Relaxed surfaces of Sc7Zr11B34HgBi (P3m1)

Miller indices refer to the conventional cell with roughly a = 3.2 Å, c = 67.2 Å. A slab's termination, or an adsorbate's site, needn't be the most stable one. Unless it was free, the lattice is the bulk crystal's, which may come from another functional.

A (10-14) slab (136 B, 4 Bi, 4 Hg, 28 Sc and 44 Zr atoms), relaxed in PBEsol with the first 115 atoms held:
216
Lattice="3.1537 0 0 0 68.145 0 0 0 29.2661" pbc="T T F"
B 1.577 41.091 11.766
B 0 2.083 11.886
B 0 58.826 11.879
B 1.577 19.827 12.001
B 1.577 9.18 12.117
Zr 0 14.491 12.057
B 0 37.523 12.109
B 0 26.873 12.223
Zr 1.577 32.187 12.164
B 1.577 55.202 12.213
B 1.577 44.557 12.329
Sc 0 49.879 12.271
Sc 1.577 0.321 12.523
B 0 5.569 12.453
Hg 0 62.804 12.525
Zr 0 17.939 12.617
B 1.577 23.252 12.558
B 1.577 12.603 12.673
Zr 1.577 35.634 12.724
B 0 40.945 12.664
B 0 30.299 12.78
Zr 0 53.333 12.832
B 1.577 58.686 12.779
B 1.577 48.024 12.892
B 0 9.033 13.015
Bi 0 65.792 13.011
Zr 1.577 3.692 13.07
B 1.577 26.727 13.122
B 1.577 16.07 13.236
Sc 0 21.399 13.179
B 0 44.411 13.227
B 0 33.764 13.343
Sc 1.577 39.087 13.285
B 1.577 51.446 13.447
Zr 0 56.785 13.392
Zr 1.577 7.147 13.631
B 0 12.457 13.571
B 0 1.802 13.685
Zr 0 24.843 13.738
B 1.577 30.153 13.679
B 1.577 19.534 13.798
Zr 1.577 42.542 13.846
B 0 47.878 13.79
B 0 37.232 13.906
Sc 0 60.156 13.94
B 1.577 54.909 14.01
B 0 15.924 14.134
Sc 1.577 10.602 14.192
B 1.577 33.618 14.241
B 0 5.279 14.25
Sc 0 28.289 14.298
B 0 51.3 14.346
B 1.577 22.961 14.355
Zr 1.577 45.989 14.406
B 0 40.654 14.462
B 1.577 1.645 14.582
B 1.577 58.388 14.575
B 0 19.389 14.697
B 0 8.742 14.813
Zr 1.577 14.053 14.753
B 1.577 37.086 14.804
B 1.577 26.435 14.919
Zr 0 31.749 14.86
B 0 54.764 14.909
B 0 44.119 15.024
Sc 1.577 49.441 14.966
B 1.577 5.131 15.148
Hg 1.577 62.366 15.221
Sc 0 68.028 15.218
Zr 1.577 17.502 15.313
B 0 22.815 15.254
B 0 12.165 15.369
Zr 0 35.197 15.42
B 1.577 40.508 15.36
B 1.577 29.861 15.476
Zr 1.577 52.895 15.528
B 0 58.248 15.475
B 0 47.586 15.588
B 1.577 8.595 15.711
Bi 1.577 65.354 15.706
Zr 0 3.254 15.766
B 0 26.289 15.818
B 0 15.632 15.932
Sc 1.577 20.961 15.875
B 1.577 43.973 15.923
B 1.577 33.326 16.039
Sc 0 38.649 15.981
B 0 51.008 16.143
Zr 1.577 56.347 16.088
Zr 0 6.709 16.327
B 1.577 12.019 16.267
B 1.577 1.364 16.381
Zr 1.577 24.405 16.434
B 0 29.715 16.374
B 0 19.097 16.494
Zr 0 42.105 16.542
B 1.577 47.44 16.486
B 1.577 36.794 16.602
Sc 1.577 59.718 16.636
B 0 54.471 16.706
B 1.577 15.486 16.83
B 1.577 4.841 16.946
Sc 0 10.164 16.888
B 0 33.18 16.937
Sc 1.577 27.851 16.994
B 1.577 50.862 17.042
B 0 22.523 17.051
Zr 0 45.551 17.102
B 1.577 40.216 17.157
B 0 1.207 17.278
B 0 57.95 17.271
Zr 0 13.615 17.449
B 1.577 18.951 17.393
B 1.577 8.304 17.509
B 0 36.648 17.5
B 1.577 48.833 7.876
B 0 48.746 8.348
B 1.577 20.342 8.777
B 0 38.032 8.881
Zr 1.577 46.775 9.045
B 0 20.255 9.25
B 1.577 37.949 9.355
B 1.577 59.188 9.542
Sc 1.577 50.366 9.632
B 0 9.541 9.792
B 0 45.076 9.759
Zr 1.577 18.281 9.938
B 1.577 27.245 9.897
Zr 0 35.977 10.045
B 0 59.099 10.041
B 0 48.448 10.199
Zr 1.577 53.746 10.222
B 1.577 9.461 10.26
B 0 27.162 10.375
Sc 1.577 21.874 10.534
B 1.577 44.831 10.5
B 0 16.573 10.642
Sc 0 39.575 10.632
B 1.577 34.269 10.748
Zr 1.577 57.178 10.719
B 0 51.913 10.802
Zr 0 7.477 10.958
B 0 19.964 11.104
Zr 1.577 25.231 11.082
B 1.577 48.299 11.085
B 1.577 37.659 11.212
Zr 0 42.998 11.175
B 1.577 2.192 11.33
B 0 55.311 11.337
Sc 1.577 60.636 11.266
B 1.577 16.331 11.392
Sc 0 11.087 11.54
B 0 34.025 11.497
B 1.577 5.791 11.664
B 0 23.386 11.712
Sc 1.577 28.778 11.651
B 1.577 51.762 11.664
Zr 0 46.437 11.75
Zr 1.577 31.303 17.516
B 0 26.007 17.59
Sc 0 48.939 17.605
B 1.577 54.366 17.617
B 0 4.695 17.845
B 1.577 43.714 17.769
B 1.577 22.374 17.94
Hg 0 61.922 17.912
Zr 0 17.048 17.985
Sc 1.577 67.568 17.966
B 1.577 11.747 18.081
Zr 1.577 34.741 18.089
B 0 40.081 18.055
B 1.577 57.862 18.143
B 0 29.444 18.18
Zr 0 52.476 18.234
Zr 1.577 2.81 18.418
B 0 8.141 18.357
B 1.577 25.869 18.449
Sc 0 20.469 18.522
B 0 43.469 18.519
Sc 1.577 38.163 18.633
B 1.577 15.223 18.675
Zr 0 55.974 18.749
B 0 32.909 18.765
Bi 0 64.873 18.754
B 1.577 50.515 18.883
Zr 1.577 6.246 18.998
B 0 11.593 18.968
B 0 0.975 19.107
Zr 0 24.025 19.082
B 1.577 29.294 19.066
Zr 1.577 41.762 19.221
Sc 0 59.299 19.329
B 0 14.981 19.424
B 0 50.442 19.386
Sc 1.577 9.669 19.533
B 1.577 32.665 19.507
B 1.577 54.108 19.48
Sc 0 27.378 19.63
B 0 4.409 19.689
B 1.577 22.093 19.791
B 0 39.789 19.911
B 1.577 0.805 19.962
B 0 54.004 19.995
Zr 1.577 13.274 20.132
Zr 0 30.97 20.221
B 0 22.012 20.269
B 1.577 4.136 20.433
B 1.577 39.705 20.385
Hg 1.577 61.622 20.725
B 0 11.295 20.82
Sc 0 67.277 20.783
B 1.577 28.999 20.919
Zr 0 2.457 21.086
B 1.577 11.21 21.291
B 0 28.91 21.39
Bi 1.577 64.737 21.814

A (10-14) slab (136 B, 4 Bi, 4 Hg, 28 Sc and 44 Zr atoms), relaxed in PBEsol with the first 130 atoms held:
216
Lattice="3.1537 0 0 0 68.145 0 0 0 30.041" pbc="T T F"
B 1.577 3.116 11.765
Zr 1.577 26.157 11.817
B 0 20.848 11.878
Zr 0 43.856 11.925
B 1.577 49.191 11.869
B 1.577 38.545 11.985
Sc 1.577 61.469 12.019
B 0 56.223 12.089
B 1.577 17.238 12.214
B 1.577 6.592 12.329
Sc 0 11.915 12.271
B 0 34.932 12.32
B 0 24.274 12.434
Sc 1.577 29.603 12.377
B 1.577 52.613 12.425
B 1.577 41.967 12.541
Zr 0 47.302 12.485
B 0 2.959 12.661
B 0 59.701 12.654
Zr 0 15.367 12.832
B 1.577 20.702 12.776
B 1.577 10.056 12.892
Zr 1.577 33.063 12.939
B 0 38.399 12.884
B 0 27.749 12.998
Sc 0 50.754 13.046
B 1.577 56.077 12.988
B 1.577 45.433 13.104
B 0 6.444 13.227
Sc 1.577 1.197 13.298
B 1.577 24.128 13.333
Hg 0 63.68 13.3
B 1.577 13.479 13.448
Zr 0 18.815 13.392
B 0 41.821 13.439
Zr 1.577 36.51 13.499
B 0 31.175 13.555
Zr 0 54.209 13.607
B 1.577 59.562 13.554
B 1.577 48.9 13.667
Zr 1.577 4.568 13.845
B 0 9.909 13.79
Bi 0 66.668 13.786
B 1.577 27.602 13.897
B 1.577 16.946 14.011
Sc 0 22.275 13.954
B 0 45.286 14.002
B 0 34.64 14.118
Sc 1.577 39.963 14.06
B 1.577 52.322 14.222
Zr 0 57.661 14.167
B 0 13.332 14.346
Zr 1.577 8.023 14.406
B 0 2.678 14.46
Zr 0 25.719 14.513
B 1.577 31.029 14.453
B 1.577 20.41 14.573
Zr 1.577 43.418 14.621
B 0 48.753 14.565
B 0 38.107 14.681
Sc 0 61.031 14.715
B 1.577 55.785 14.785
B 0 16.8 14.909
B 0 6.154 15.025
Sc 1.577 11.477 14.967
B 1.577 34.494 15.016
B 1.577 23.836 15.13
Sc 0 29.165 15.073
B 0 52.176 15.121
B 0 41.529 15.237
Zr 1.577 46.864 15.181
B 1.577 59.263 15.35
B 1.577 2.521 15.357
Zr 1.577 14.929 15.528
B 0 20.264 15.472
B 0 9.618 15.588
Zr 0 32.625 15.635
B 1.577 37.961 15.579
B 1.577 27.311 15.694
Sc 1.577 50.316 15.741
B 0 55.64 15.684
B 0 44.995 15.799
B 1.577 6.006 15.923
Sc 0 0.759 15.993
B 0 23.69 16.029
Hg 1.577 63.242 15.996
B 0 13.041 16.143
Zr 1.577 18.377 16.088
B 1.577 41.383 16.135
Zr 0 36.072 16.195
B 0 59.124 16.25
B 1.577 30.737 16.251
Zr 1.577 53.771 16.302
B 0 48.462 16.363
Zr 0 4.13 16.541
B 1.577 9.471 16.486
Bi 1.577 66.23 16.481
Sc 1.577 21.837 16.65
B 0 27.165 16.593
B 0 16.508 16.707
B 1.577 44.849 16.698
B 1.577 34.202 16.813
Sc 0 39.525 16.756
B 0 51.884 16.918
Zr 1.577 57.223 16.863
B 1.577 12.895 17.042
Zr 0 7.585 17.102
B 0 30.591 17.149
B 1.577 2.24 17.156
Zr 1.577 25.281 17.209
B 0 19.972 17.269
Zr 0 42.98 17.317
B 1.577 48.316 17.261
B 1.577 37.669 17.377
Sc 1.577 60.594 17.411
B 0 55.347 17.481
B 1.577 16.362 17.605
B 1.577 5.716 17.721
Sc 0 11.039 17.663
B 0 34.056 17.712
B 0 23.398 17.826
Sc 1.577 28.727 17.769
B 1.577 51.738 17.817
B 1.577 41.091 17.932
Zr 0 46.426 17.877
B 0 58.826 18.046
B 0 2.083 18.053
Zr 0 14.491 18.224
B 1.577 19.827 18.168
B 0 37.523 18.275
B 1.577 10.852 7.881
B 0 10.768 8.35
B 1.577 49.709 8.646
Zr 1.577 8.792 9.046
B 0 49.624 9.119
B 1.577 21.223 9.549
Sc 1.577 12.394 9.631
B 0 38.904 9.656
B 0 7.1 9.757
Zr 1.577 47.65 9.806
B 0 21.135 10.034
B 1.577 38.823 10.13
B 0 10.478 10.2
Zr 1.577 15.783 10.223
B 1.577 60.039 10.293
Sc 1.577 51.24 10.399
B 1.577 6.845 10.502
B 0 45.939 10.509
B 1.577 28.126 10.618
Zr 1.577 19.206 10.721
B 0 13.945 10.8
Zr 0 36.848 10.824
B 0 59.956 10.803
B 0 49.329 10.972
Zr 1.577 54.621 10.998
B 1.577 10.329 11.085
B 0 28.043 11.121
Zr 0 4.945 11.152
B 0 17.344 11.337
Sc 1.577 22.754 11.304
B 1.577 45.695 11.259
Sc 0 40.449 11.406
B 1.577 35.151 11.54
Zr 1.577 58.052 11.491
B 0 52.787 11.573
Zr 0 8.466 11.748
B 1.577 13.795 11.662
Zr 1.577 32.179 18.291
B 0 26.883 18.364
Sc 0 49.814 18.38
B 1.577 55.242 18.392
B 0 5.443 18.52
B 1.577 44.59 18.543
Sc 1.577 0.253 18.671
Zr 0 17.991 18.748
B 1.577 23.251 18.716
Hg 0 62.806 18.682
B 0 40.956 18.83
B 1.577 12.572 18.906
Zr 1.577 35.617 18.863
B 1.577 58.738 18.919
B 0 30.319 18.955
Zr 0 53.352 19.009
Zr 1.577 3.713 19.234
B 1.577 26.746 19.224
Sc 0 21.357 19.297
B 0 44.345 19.293
B 0 12.515 19.431
Sc 1.577 39.039 19.408
B 1.577 16.12 19.475
B 0 33.785 19.541
Zr 0 56.85 19.524
Bi 0 65.743 19.575
B 1.577 51.39 19.657
B 0 1.787 19.838
B 1.577 30.17 19.841
Zr 0 24.903 19.857
B 0 16.011 19.99
Zr 1.577 42.638 19.996
Sc 0 60.181 20.101
B 0 51.318 20.161
B 1.577 33.541 20.283
B 1.577 54.983 20.255
Sc 0 28.254 20.404
B 1.577 1.544 20.58
B 1.577 22.973 20.567
B 0 40.665 20.686
B 0 54.88 20.77
B 0 22.892 21.045
Zr 0 31.847 20.996
B 1.577 40.582 21.16
Hg 1.577 62.519 21.498
Sc 0 0.153 21.594
B 1.577 29.875 21.694
B 0 29.787 22.165
Bi 1.577 65.688 22.61

A (01-16) slab (136 B, 4 Bi, 4 Hg, 28 Sc and 44 Zr atoms), relaxed in PBEsol with the first 106 atoms held:
216
Lattice="3.1537 0 0 0 69.231 0 0 0 28.6718" pbc="T T F"
B 0 21.958 11.808
B 1.577 25.545 11.871
Sc 0 52.544 11.853
Zr 0 5.789 11.999
B 1.577 32.769 11.985
B 0 36.395 12.039
Sc 1.577 63.306 12.042
Zr 1.577 16.634 12.168
B 0 43.607 12.156
B 1.577 47.234 12.21
Zr 0 27.47 12.339
B 1.577 54.446 12.327
B 0 58.071 12.38
Hg 0 65.841 12.361
B 1.577 7.71 12.468
B 0 11.334 12.523
Zr 1.577 38.308 12.51
B 0 18.548 12.639
B 1.577 22.173 12.693
Zr 0 49.146 12.681
Sc 0 2.471 12.808
B 1.577 29.396 12.807
B 0 32.984 12.87
Zr 1.577 59.989 12.85
Sc 1.577 13.237 12.996
B 0 40.239 12.977
B 1.577 43.823 13.041
B 1.577 51.078 13.147
Sc 0 24.08 13.165
B 0 54.661 13.211
B 1.577 4.288 13.302
Zr 1.577 34.915 13.337
B 0 61.925 13.315
B 0 7.923 13.353
B 0 15.135 13.471
B 1.577 18.763 13.524
Zr 0 45.754 13.507
B 1.577 25.976 13.64
B 0 29.612 13.692
Zr 1.577 56.591 13.678
Zr 1.577 9.837 13.824
B 0 36.826 13.808
B 1.577 40.455 13.861
Zr 0 20.675 13.995
B 1.577 47.665 13.979
B 0 51.293 14.032
B 0 58.501 14.15
B 0 4.493 14.189
Sc 1.577 31.509 14.167
B 1.577 62.147 14.198
Bi 1.577 0.198 14.298
B 0 11.766 14.291
Sc 0 42.353 14.336
B 1.577 15.35 14.355
B 1.577 22.604 14.462
B 0 26.192 14.525
Sc 1.577 53.191 14.506
B 0 33.416 14.639
Zr 1.577 6.436 14.653
B 1.577 37.042 14.693
Sc 0 63.953 14.696
Zr 0 17.281 14.822
B 1.577 44.254 14.81
B 0 47.88 14.863
Zr 1.577 28.117 14.993
B 0 55.092 14.98
B 1.577 58.718 15.034
Hg 1.577 66.488 15.015
B 0 8.356 15.122
B 1.577 11.98 15.176
Zr 0 38.954 15.164
B 1.577 19.194 15.293
B 0 22.82 15.346
Zr 1.577 49.793 15.334
Sc 1.577 3.118 15.461
B 0 30.043 15.461
B 1.577 33.631 15.524
Zr 0 60.635 15.504
Sc 0 13.883 15.65
B 1.577 40.886 15.63
B 0 44.469 15.694
Sc 1.577 24.727 15.819
B 0 51.724 15.801
B 1.577 55.308 15.865
B 0 4.935 15.956
B 1.577 8.57 16.007
Zr 0 35.561 15.99
B 1.577 62.572 15.969
B 1.577 15.781 16.124
B 0 19.41 16.177
Zr 1.577 46.4 16.161
B 0 26.623 16.294
B 1.577 30.258 16.345
Zr 0 57.237 16.332
Zr 0 10.483 16.478
B 1.577 37.473 16.462
B 0 41.101 16.515
Zr 1.577 21.321 16.648
B 0 48.311 16.632
B 1.577 51.939 16.685
B 1.577 5.139 16.843
Sc 0 32.155 16.82
B 1.577 59.148 16.803
B 1.577 12.412 16.945
B 0 62.794 16.852
Bi 0 0.844 16.952
B 1.577 28.224 7.87
B 1.577 3.148 8.313
B 0 28.327 8.337
B 0 3.246 8.792
Sc 1.577 30.353 8.876
Zr 1.577 5.253 9.338
B 0 10.625 9.323
B 1.577 21.443 9.495
B 0 32.06 9.549
Zr 0 16.028 9.573
Zr 1.577 26.807 9.732
B 1.577 10.734 9.807
B 0 6.992 9.926
B 0 21.546 9.979
Sc 1.577 1.79 10.136
B 1.577 17.753 10.061
B 0 28.77 10.163
B 1.577 32.362 10.212
Sc 0 12.698 10.379
B 0 3.655 10.635
Sc 1.577 23.512 10.556
B 1.577 7.271 10.669
Zr 0 34.307 10.701
B 1.577 39.73 10.654
B 0 18.064 10.819
B 0 50.502 10.799
B 1.577 14.547 10.856
Zr 1.577 45.179 10.931
B 0 25.354 11.039
B 1.577 28.961 11.033
B 1.577 61.349 10.972
B 0 39.838 11.141
Zr 0 56.009 11.102
Zr 0 9.159 11.156
Bi 0 68.649 11.202
Zr 1.577 19.967 11.32
B 1.577 36.064 11.267
B 1.577 50.63 11.299
B 0 46.908 11.425
B 1.577 3.875 11.51
B 0 61.467 11.483
B 1.577 11.148 11.639
Sc 0 30.841 11.561
B 1.577 57.74 11.597
B 0 14.75 11.702
Sc 1.577 41.796 11.705
B 0 15.979 17.008
Sc 1.577 42.994 17.001
B 0 23.214 17.119
B 1.577 26.82 17.172
Sc 0 53.843 17.168
Zr 0 7.129 17.279
B 1.577 34.094 17.312
B 0 37.669 17.356
Sc 1.577 64.621 17.378
Zr 1.577 17.984 17.497
B 0 44.891 17.475
B 1.577 48.54 17.509
Zr 0 28.784 17.602
B 1.577 55.734 17.644
B 0 59.388 17.682
Hg 0 67.119 17.722
B 1.577 9.008 17.84
B 0 12.582 17.792
Zr 1.577 39.589 17.761
Zr 0 50.444 17.923
B 0 19.894 17.997
B 1.577 23.413 17.966
B 0 34.424 18.07
Zr 1.577 61.312 18.104
Sc 0 3.822 18.156
Sc 1.577 14.434 18.272
B 0 41.47 18.276
Sc 0 25.291 18.445
B 1.577 45.093 18.351
B 1.577 52.324 18.443
B 0 55.94 18.522
B 0 9.333 18.578
Zr 1.577 36.186 18.648
B 0 63.197 18.645
B 0 16.403 18.84
B 1.577 20.203 18.755
Zr 0 47.102 18.834
B 1.577 27.271 18.994
Zr 1.577 57.944 19.008
Zr 1.577 11.082 19.063
B 1.577 41.671 19.118
Zr 0 21.932 19.243
B 0 38.122 19.165
B 1.577 16.51 19.323
B 1.577 49.018 19.307
B 0 52.522 19.286
B 0 27.38 19.469
B 0 59.863 19.484
B 1.577 63.437 19.485
Sc 0 43.524 19.608
Sc 1.577 54.376 19.777
B 1.577 38.458 19.888
Bi 1.577 1.8 19.958
Sc 0 65.224 20.05
B 0 49.332 20.054
B 1.577 45.507 20.178
B 1.577 60.178 20.225
B 0 56.352 20.35
Zr 0 40.181 20.387
Hg 1.577 67.854 20.422
Zr 1.577 51.044 20.553
B 0 45.608 20.655
Zr 0 61.894 20.739
B 1.577 56.451 20.828

A (01-14) slab (136 B, 4 Bi, 4 Hg, 28 Sc and 44 Zr atoms), relaxed in PBEsol with the first 97 atoms held:
216
Lattice="3.1537 0 0 0 68.145 0 0 0 28.209" pbc="T T F"
Sc 0 30.916 11.716
B 0 7.904 11.764
Sc 1.577 13.229 11.821
B 1.577 36.245 11.772
B 0 18.551 11.879
B 1.577 57.537 12.004
Bi 1.577 0.128 12.105
B 0 39.859 12.108
Sc 0 62.783 12.074
B 1.577 22.162 12.215
Zr 1.577 45.17 12.168
B 0 50.505 12.223
B 0 4.418 12.33
Zr 0 27.47 12.275
B 1.577 32.78 12.335
Zr 1.577 9.774 12.382
B 0 15.084 12.442
B 1.577 54.073 12.566
Zr 0 59.412 12.621
Hg 1.577 65.285 12.59
B 0 36.391 12.671
Sc 1.577 41.714 12.729
B 1.577 18.697 12.778
Sc 0 24.026 12.835
B 0 47.038 12.787
Zr 1.577 6.319 12.944
B 1.577 29.354 12.892
B 0 11.661 12.998
B 1.577 50.651 13.122
B 0 32.926 13.234
Zr 0 55.96 13.182
B 1.577 61.307 13.236
B 1.577 15.23 13.341
Zr 1.577 38.262 13.29
B 0 43.573 13.349
Zr 0 20.567 13.397
Sc 1.577 2.948 13.491
B 1.577 25.88 13.456
B 0 8.198 13.561
B 1.577 47.184 13.685
Sc 0 52.506 13.743
B 0 29.5 13.79
Zr 1.577 34.814 13.85
B 1.577 57.828 13.801
B 1.577 11.806 13.897
B 0 40.151 13.905
Zr 0 17.118 13.957
B 1.577 22.453 14.012
B 0 4.721 14.126
B 0 61.459 14.134
B 1.577 43.718 14.248
Zr 0 49.054 14.304
B 0 26.026 14.355
Sc 1.577 31.354 14.412
B 1.577 54.365 14.363
B 1.577 8.342 14.46
Sc 0 13.667 14.517
B 0 36.683 14.468
B 1.577 18.989 14.575
B 0 57.975 14.699
Bi 0 0.566 14.8
B 1.577 40.296 14.804
Sc 1.577 63.221 14.77
B 0 22.6 14.911
Zr 0 45.607 14.864
B 1.577 50.943 14.919
B 1.577 4.856 15.026
Zr 1.577 27.908 14.971
B 0 33.218 15.031
Zr 0 10.212 15.078
B 1.577 15.522 15.138
B 0 54.511 15.262
Zr 1.577 59.85 15.317
Hg 0 65.723 15.286
B 1.577 36.829 15.367
Sc 0 42.152 15.425
B 0 19.135 15.474
Sc 1.577 24.464 15.531
B 1.577 47.476 15.482
Zr 0 6.757 15.64
B 0 29.792 15.588
B 1.577 12.099 15.694
B 0 51.089 15.818
B 1.577 33.364 15.93
Zr 1.577 56.398 15.878
B 0 61.745 15.932
B 0 15.668 16.037
Zr 0 38.699 15.985
B 1.577 44.01 16.045
Zr 1.577 21.004 16.092
Sc 0 3.386 16.187
B 0 26.317 16.152
B 1.577 8.635 16.257
B 0 47.622 16.381
Sc 1.577 52.944 16.439
B 1.577 29.938 16.486
B 0 58.266 16.497
B 1.577 28.551 7.879
B 0 10.939 7.954
B 0 28.624 8.356
B 0 7.39 8.483
B 1.577 11.031 8.45
Zr 1.577 33.966 8.547
Zr 0 16.286 8.655
B 0 39.39 8.869
B 1.577 7.473 9.009
B 1.577 21.693 8.976
B 0 3.832 9.097
Sc 1.577 30.56 9.059
Sc 0 12.924 9.165
B 0 35.638 9.178
B 1.577 17.951 9.288
B 1.577 39.455 9.355
B 0 21.757 9.465
Zr 0 44.766 9.534
B 1.577 3.908 9.602
Zr 1.577 27.011 9.637
Zr 0 9.383 9.689
B 0 32.397 9.693
B 1.577 14.721 9.808
B 1.577 35.892 9.947
B 1.577 50.173 9.878
B 0 18.205 10.055
Sc 0 41.377 10.08
Sc 1.577 23.674 10.197
B 0 28.935 10.202
B 1.577 46.448 10.153
Zr 0 5.855 10.25
B 1.577 11.293 10.306
B 0 50.24 10.366
B 1.577 32.523 10.549
Zr 0 37.768 10.57
Zr 1.577 55.596 10.568
B 0 14.846 10.663
Zr 1.577 20.073 10.68
B 1.577 43.187 10.696
B 0 25.462 10.828
Sc 0 2.417 10.855
B 1.577 7.762 10.864
B 0 46.699 10.935
B 0 60.914 10.854
B 1.577 29.06 11.092
Sc 1.577 52.161 11.085
B 0 11.407 11.199
Zr 0 34.365 11.215
B 1.577 39.731 11.213
B 0 57.278 11.197
Zr 1.577 16.678 11.326
B 0 22.031 11.321
B 1.577 4.244 11.443
B 1.577 60.994 11.374
B 0 43.325 11.556
Zr 1.577 48.56 11.584
B 1.577 25.597 11.687
B 0 53.976 11.704
B 0 12.189 16.56
Zr 0 35.313 16.568
B 1.577 40.544 16.597
Zr 1.577 17.614 16.676
B 0 22.855 16.708
B 1.577 5.191 16.838
B 1.577 61.934 16.816
B 0 44.137 16.941
Zr 1.577 49.498 16.936
B 1.577 26.445 17.044
B 0 8.775 17.132
Sc 0 31.724 17.062
B 0 54.796 17.068
Sc 1.577 14.018 17.17
B 1.577 37.17 17.219
B 0 19.478 17.326
B 1.577 58.443 17.391
B 0 40.681 17.457
Sc 0 63.698 17.496
B 1.577 22.987 17.569
Zr 0 28.365 17.621
Zr 1.577 46.097 17.583
B 0 51.334 17.6
B 0 5.322 17.703
Zr 1.577 10.625 17.698
Bi 1.577 1.08 17.823
B 1.577 33.639 17.786
B 0 15.934 17.891
B 0 37.422 18
B 1.577 54.934 17.958
Zr 0 60.336 17.958
Hg 1.577 66.169 18.023
B 1.577 19.726 18.107
Sc 1.577 42.491 18.074
Sc 0 24.82 18.192
B 0 47.97 18.205
Zr 1.577 7.221 18.263
B 0 33.706 18.277
B 1.577 16 18.38
B 1.577 51.466 18.454
Zr 1.577 39.103 18.62
Zr 0 56.899 18.601
B 1.577 62.177 18.641
Zr 0 21.413 18.728
B 0 44.412 18.799
B 1.577 26.751 18.895
Sc 1.577 3.965 18.99
B 1.577 48.227 18.975
Sc 0 53.278 19.086
B 1.577 58.78 19.223
B 1.577 44.477 19.285
B 0 26.823 19.374
B 0 62.349 19.499
Zr 0 49.894 19.604
B 1.577 55.204 19.812
B 0 59.039 19.984
Sc 1.577 64.091 20.194
B 0 55.265 20.296
Zr 1.577 60.712 20.628
Bi 0 1.901 20.78
Hg 0 66.716 20.798
